Relaxed crystal structures

AgAlCr4Se8 (F-43m), relaxed in r2SCAN:
{"group": "F-43m", "cell": {"a": 10.638}, "sites": [["Ag", "4a", 0, 0, 0], ["Al", "4c", 0.25, 0.25, 0.25], ["Cr", "16e", 0.6285, 0.6285, 0.6285], ["Se", "16e", 0.3825, 0.3825, 0.3825], ["Se", "16e", 0.8615, 0.8615, 0.8615]]}

Rb2AgCrCl6 (P-3m1), relaxed in r2SCAN:
{"group": "P-3m1", "cell": {"a": 7.039, "c": 6.549}, "sites": [["Rb", "2d", "1/3", "2/3", 0.2948], ["Ag", "1a", 0, 0, 0], ["Cr", "1b", 0, 0, 0.5], ["Cl", "6i", 0.1593, 0.8407, 0.7083]]}

Rb2AgCrCl6 (Fm-3m), relaxed in r2SCAN:
{"group": "Fm-3m", "cell": {"a": 10.099}, "sites": [["Rb", "8c", 0.25, 0.25, 0.25], ["Ag", "4b", 0.5, 0.5, 0.5], ["Cr", "4a", 0, 0, 0], ["Cl", "24e", 0.2344, 0, 0]]}

AgCrF4 (P21/c), relaxed in r2SCAN:
{"group": "P2_1/c", "cell": {"a": 5.976, "b": 4.953, "c": 5.245, "beta": 97.28}, "sites": [["Ag", "2a", 0, 0, 0], ["Cr", "2d", 0.5, 0, 0.5], ["F", "4e", 0.2017, 0.1194, 0.4159], ["F", "4e", 0.4107, 0.8164, 0.7957]]}

AgCrF4 (P21/c), relaxed in r2SCAN:
{"group": "P2_1/c", "cell": {"a": 8.198, "b": 5.326, "c": 7.42, "beta": 101.28}, "sites": [["Ag", "4e", 0.5997, 0.1905, 0.4349], ["Cr", "4e", 0.1611, 0.2439, 0.7757], ["F", "4e", 1.033, -0.0523, 0.8047], ["F", "4e", 0.1627, 0.3471, 0.0252], ["F", "4e", 0.3016, 0.5178, 0.7627], ["F", "4e", 0.3546, 1.0477, 0.8458]]}

YAgCr2O8 (I-4), relaxed in r2SCAN:
{"group": "I-4", "cell": {"a": 5.024, "c": 11.407}, "sites": [["Ag", "2a", 0, 0, 0], ["Y", "2c", 0, 0.5, 0.25], ["Cr", "2b", 0, 0, 0.5], ["Cr", "2d", 0, 0.5, 0.75], ["O", "8g", 0.12, 0.2427, 0.4178], ["O", "8g", 0.1363, 0.7453, 0.8254]]}

YAgCr2O8 (I-4m2), relaxed in r2SCAN:
{"group": "I-4m2", "cell": {"a": 7.142, "c": 6.282}, "sites": [["Ag", "2a", 0, 0, 0], ["Y", "2c", 0, 0.5, 0.25], ["Cr", "2b", 0, 0, 0.5], ["Cr", "2d", 0, 0.5, 0.75], ["O", "8i", 0.1884, 0, 0.6497], ["O", "8i", 0.322, 0, 0.0827]]}

AgCrSe2 (R3m), relaxed in r2SCAN:
{"group": "R3m", "cell": {"a": 3.729, "c": 21.108}, "sites": [["Ag", "3a", 0, 0, 0], ["Cr", "3a", 0, 0, 0.1511], ["Se", "3a", 0, 0, 0.417], ["Se", "3a", 0, 0, 0.8801]]}

AgCrF6 (P-1), relaxed in r2SCAN:
{"group": "P-1", "cell": {"a": 4.905, "b": 5.095, "c": 5.407, "alpha": 64.85, "beta": 88.54, "gamma": 60.26}, "sites": [["Ag", "1a", 0, 0, 0], ["Cr", "1f", 0.5, 0, 0.5], ["F", "2i", 0.1282, 0.1443, 0.2821], ["F", "2i", 0.2667, 0.1644, 0.7325], ["F", "2i", 0.4531, 0.4049, 0.2871]]}

AgCrF6 (P-1), relaxed in r2SCAN+U:
{"group": "P-1", "cell": {"a": 4.903, "b": 5.095, "c": 5.399, "alpha": 64.87, "beta": 88.51, "gamma": 60.36}, "sites": [["Ag", "1a", 0, 0, 0], ["Cr", "1f", 0.5, 0, 0.5], ["F", "2i", 0.1278, 0.1432, 0.2809], ["F", "2i", 0.2645, 0.1644, 0.7346], ["F", "2i", 0.4522, 0.4057, 0.287]]}
